Relaxed structures from a DFT study of interstitial H in amorphous In-Ga-Zn oxide (In:Ga:Zn = 3:1:1)

They can include metastable forms and reference structures, such as a clean host or a free molecule. Learned potentials proposed many of the starting structures, and made any amorphous part.

A periodic cell (Ga14HIn42O98Zn14, charge -1), relaxed in HSE06:
169
Lattice="13.0071 0 0 0 13.0071 0 0 0 13.0071" pbc="T T T"
O 3.147 5.833 0.014
O 2.302 8.619 0.01
Zn 0.134 12.875 0.016
O 8.133 8.294 0.333
O 3.69 11.395 0.281
O 6.418 10.5 0.386
O 10.365 5.665 0.479
Ga 4.996 5.969 0.506
Ga 1.813 6.946 0.62
Ga 11.619 7.042 0.626
Zn 11.45 10.266 0.63
O 9.006 0.657 0.72
O 6.912 5.463 0.736
Zn 8.365 10.25 0.774
Ga 8.072 2.194 0.853
In 12.676 2.289 0.91
In 3.266 3.475 0.936
In 1.833 10.403 0.945
O 1.213 3.779 0.96
O 5.402 7.656 1.25
Ga 3.285 0.36 1.296
O 1.609 12.583 1.325
O 6.318 2.202 1.506
Ga 5.082 10.997 1.472
O 11.986 8.645 1.555
O 4.486 4.816 2.03
In 7.434 7.23 1.998
O 11.602 11.816 2.036
Zn 10.011 0.015 2.192
O 8.629 3.347 2.241
O 11.795 3.592 2.296
In 6.553 4.171 2.347
O 4.788 12.687 2.262
In 10.123 4.942 2.427
O 1.783 6.694 2.427
O 8.879 11.221 2.407
O 3.419 1.939 2.554
O 11.918 6.329 2.654
In 0.46 4.938 2.777
O 4.443 10.127 2.922
O 1.192 10.155 2.862
O 9.142 6.698 3.015
O 0.325 1.489 3.192
In 0.46 12.194 3.193
In 5.533 1.392 3.293
Ga 12.234 8.039 3.276
In 3.469 5.922 3.486
O 6.462 5.973 3.483
O 7.465 8.947 3.519
Zn 10.58 10.895 3.514
O 10.293 1.112 3.779
Ga 2.058 1.683 3.831
O 2.114 4.3 3.826
O 2.285 12.847 4.005
O 7.267 0.407 4.112
O 10.928 9.111 4.139
In 7.625 11.28 4.065
In 11.829 2.616 4.201
In 5.503 8.763 4.198
Zn 2.131 9.056 4.179
In 8.624 2.363 4.255
O 6.542 3.139 4.251
O 3.674 7.811 4.436
In 3.969 11.716 4.395
O 9.964 4.039 4.453
In 9.16 8.045 4.578
O 0.329 8.136 4.794
O 12.197 11.676 4.8
O 12.574 4.527 4.975
O 5.861 10.7 5.133
O 4.777 0.624 5.184
O 9.349 11.486 5.174
In 6.269 5.137 5.318
O 4.2 5.273 5.363
O 2.79 10.409 5.424
Zn 10.808 12.975 5.463
O 2.005 2.192 5.579
Ga 10.924 5.095 5.662
In 12.352 9.857 5.718
O 10.444 6.864 5.773
In 2.101 4.344 5.936
O 6.081 7.422 5.908
O 11.829 1.688 6.076
In 6.823 0.776 6.22
O 8.676 1.714 6.246
O 8.574 8.945 6.444
O 1.978 6.37 6.536
In 3.955 7.068 6.577
In 3.629 1.447 6.773
Ga 0.583 7.441 6.804
O 6.971 4.378 7.024
Zn 0.419 1.95 7.119
O 0.741 9.213 7.148
Zn 5.553 10.687 7.102
Ga 7.251 7.899 7.238
In 9.129 11.104 7.243
O 10.987 9.906 7.267
O 3.554 3.542 7.363
O 10.492 4.449 7.355
In 2.428 10.491 7.448
O 7.082 12.081 7.417
O 10.583 12.705 7.5
In 10.328 1.878 7.614
O 0.813 3.922 7.609
O 5.558 1.612 7.718
In 10.282 7.876 7.66
O 3.762 8.869 7.703
O 4.127 11.906 7.724
O 8.435 6.768 8.043
O 12.279 6.844 7.983
O 2.036 1.362 8.133
In 5.351 4.051 8.328
O 4.933 6.225 8.331
O 6.352 9.17 8.285
Zn 12.013 11.514 8.262
O 0.975 11.745 8.287
In 8.473 4.754 8.5
In 12.16 4.632 8.593
O 12.062 2.346 8.848
O 9.229 2.89 9.015
In 5.607 12.963 9.017
In 2.178 3.312 9.115
O 8.797 10.747 9.275
In 4.734 8.016 9.377
In 1.874 0.001 9.699
O 10.25 8.233 9.722
Ga 7.209 10.058 9.721
O 6.885 4.005 9.788
O 4.088 3.534 9.995
O 11.772 10.841 10.012
O 2.959 7.28 10.211
O 6.012 11.326 10.222
O 3.87 0.2 10.403
O 11.808 5.459 10.444
In 12.124 7.51 10.383
In 8.256 2.033 10.534
O 1.646 4.761 10.516
Zn 10.145 10.129 10.521
O 6.431 1.131 10.643
O 1.398 2.005 10.669
O 0.598 8.823 10.666
O 2.259 10.705 10.732
In 12.022 1.579 10.764
O 7.363 8.615 10.818
O 10.014 0.867 10.879
O 8.848 5.58 10.946
Ga 0.305 10.713 10.92
In 3.569 5.428 10.985
O 0.227 12.793 11.014
Ga 2.409 8.754 11.138
O 4.482 9.192 11.165
In 4.23 11.288 11.283
In 4.75 2.077 11.398
H 1.842 1.991 11.528
In 9.079 7.556 11.506
O 5.489 6.423 11.634
In 6.987 4.832 11.696
Zn 10.409 4.663 11.809
Zn 0.287 4.685 11.855
O 11.849 3.269 12.045
O 11.002 8.017 12.152
Zn 9.69 12.643 12.23
O 8.178 3.124 12.29
O 4.875 3.902 12.482
In 6.058 8.56 12.467
O 9.838 10.773 12.489
O 0.12 10.848 12.791
O 3.363 1.57 12.902
O 0.222 6.383 12.903

A periodic cell (Ga14In42O98Zn14), relaxed in r2SCAN:
168
Lattice="13.0071 0 0 0 13.0071 0 0 0 13.0071" pbc="T T T"
Zn 11.433 9.709 0.086
O 8.17 8.324 0.33
O 3.669 11.354 0.291
Ga 4.978 5.972 0.431
O 10.312 5.571 0.522
O 6.46 10.51 0.454
Ga 1.794 6.835 0.559
O 8.746 0.556 0.679
O 6.933 5.498 0.708
Ga 11.639 6.866 0.694
Zn 8.429 10.307 0.718
Ga 8.039 2.202 0.813
In 3.284 3.455 0.811
O 11.588 0.365 0.867
O 1.186 3.681 0.927
In 1.845 10.314 0.862
In 12.615 2.244 1.078
O 5.369 7.661 1.22
Ga 3.279 0.374 1.306
O 1.547 12.658 1.31
O 6.293 2.256 1.454
O 12.148 8.566 1.465
Ga 5.069 10.986 1.491
O 4.464 4.818 1.947
In 7.422 7.252 1.976
Zn 9.938 0.175 2.128
O 8.628 3.32 2.244
In 6.524 4.21 2.313
O 9.137 11.285 2.343
O 4.776 12.675 2.273
O 11.777 3.614 2.379
O 1.806 6.588 2.378
O 3.476 2.012 2.493
In 10.08 4.917 2.495
O 11.895 6.313 2.653
In 0.467 4.92 2.816
O 1.298 10.275 2.805
O 4.423 10.107 2.945
O 0.374 1.541 3.123
O 9.036 6.625 3.118
In 5.539 1.416 3.242
Ga 12.306 8.053 3.199
In 0.754 12.261 3.329
In 3.533 5.915 3.456
O 6.284 6.068 3.453
O 7.529 9.041 3.482
Zn 10.526 10.85 3.596
O 10.325 1.1 3.755
Ga 2.115 1.98 3.786
O 2.141 4.169 3.803
O 2.467 0.076 4.016
O 7.298 0.403 4.022
In 7.639 11.288 3.965
Zn 2.198 9.118 4.15
O 10.941 9.054 4.066
In 8.619 2.369 4.236
O 6.545 3.19 4.22
In 5.55 8.74 4.169
In 11.848 2.623 4.258
O 3.678 7.835 4.448
In 4.018 11.749 4.436
O 9.998 4.036 4.521
O 12.149 11.602 4.524
In 9.199 8.02 4.624
O 0.46 8.256 4.578
O 12.64 4.548 5
O 5.866 10.702 5.123
O 9.336 11.477 5.138
O 4.852 0.677 5.176
In 6.265 5.161 5.305
O 4.156 5.281 5.364
O 2.57 10.603 5.39
Zn 10.806 12.952 5.413
O 1.935 2.229 5.592
Ga 10.983 5.114 5.723
In 12.441 9.724 5.659
O 10.575 6.906 5.845
O 6.132 7.423 5.889
In 2.044 4.378 5.977
O 11.842 1.61 6.052
In 6.807 0.765 6.196
O 8.675 1.676 6.204
O 8.609 8.941 6.457
In 3.981 7.098 6.567
In 3.611 1.449 6.742
O 2.002 6.392 6.722
O 6.983 4.387 7.004
Zn 0.408 1.933 7.127
Zn 5.545 10.638 7.097
Ga 7.288 7.873 7.248
O 0.8 9.187 7.217
O 11.059 9.892 7.194
In 9.115 11.074 7.197
O 3.508 3.545 7.368
O 10.486 4.454 7.388
O 7.085 12.069 7.402
O 10.59 12.656 7.429
Ga 0.794 7.427 7.493
In 2.446 10.582 7.475
In 10.284 1.836 7.59
O 0.747 3.918 7.619
O 3.848 8.972 7.629
O 4.156 11.952 7.631
O 5.555 1.649 7.716
In 10.33 7.886 7.746
O 2.022 1.293 8.07
O 8.477 6.771 8.074
Zn 12.011 11.507 8.216
In 5.332 4.005 8.295
O 4.962 6.244 8.314
O 12.317 6.789 8.317
O 6.396 9.167 8.267
In 8.458 4.738 8.548
O 0.969 11.676 8.513
In 12.105 4.51 8.717
O 11.993 2.287 8.768
O 9.187 2.832 9.02
In 5.63 12.973 8.99
In 2.093 3.279 9.149
O 8.813 10.717 9.224
In 4.795 8.049 9.361
Ga 7.223 10.069 9.71
In 1.841 0.165 9.813
O 6.835 3.99 9.759
O 10.302 8.217 9.817
O 4.025 3.544 9.995
O 2.922 7.328 10.027
O 11.746 10.854 9.967
O 5.999 11.309 10.19
O 3.89 0.194 10.379
O 1.53 4.87 10.453
In 12.151 7.291 10.538
Zn 10.128 10.157 10.489
O 6.472 1.109 10.64
In 8.357 1.89 10.593
O 1.209 2.056 10.598
O 11.676 5.232 10.609
O 0.568 8.741 10.581
In 12.121 1.562 10.713
In 3.522 5.476 10.843
O 7.349 8.619 10.804
O 2.271 10.625 10.776
Ga 0.344 10.677 10.75
O 10.138 0.801 10.894
O 8.806 5.554 10.92
Ga 2.388 8.715 11.097
O 0.222 12.712 11.108
O 4.483 9.176 11.165
In 4.222 11.287 11.274
In 4.756 2.06 11.353
In 9.046 7.519 11.483
O 5.444 6.445 11.584
In 6.943 4.785 11.664
Zn 0.336 4.434 11.912
Zn 10.265 4.472 11.917
O 11.875 3.053 12.242
O 8.367 3.168 12.273
O 10.986 7.932 12.255
O 5.008 3.874 12.448
O 9.899 10.764 12.448
Zn 10.034 12.73 12.437
In 6.061 8.59 12.467
O 0.106 10.614 12.706
O 0.196 6.273 12.838
O 3.454 1.52 12.897
O 3.118 5.719 12.921
O 2.319 8.497 12.97
Zn 0.098 12.559 13
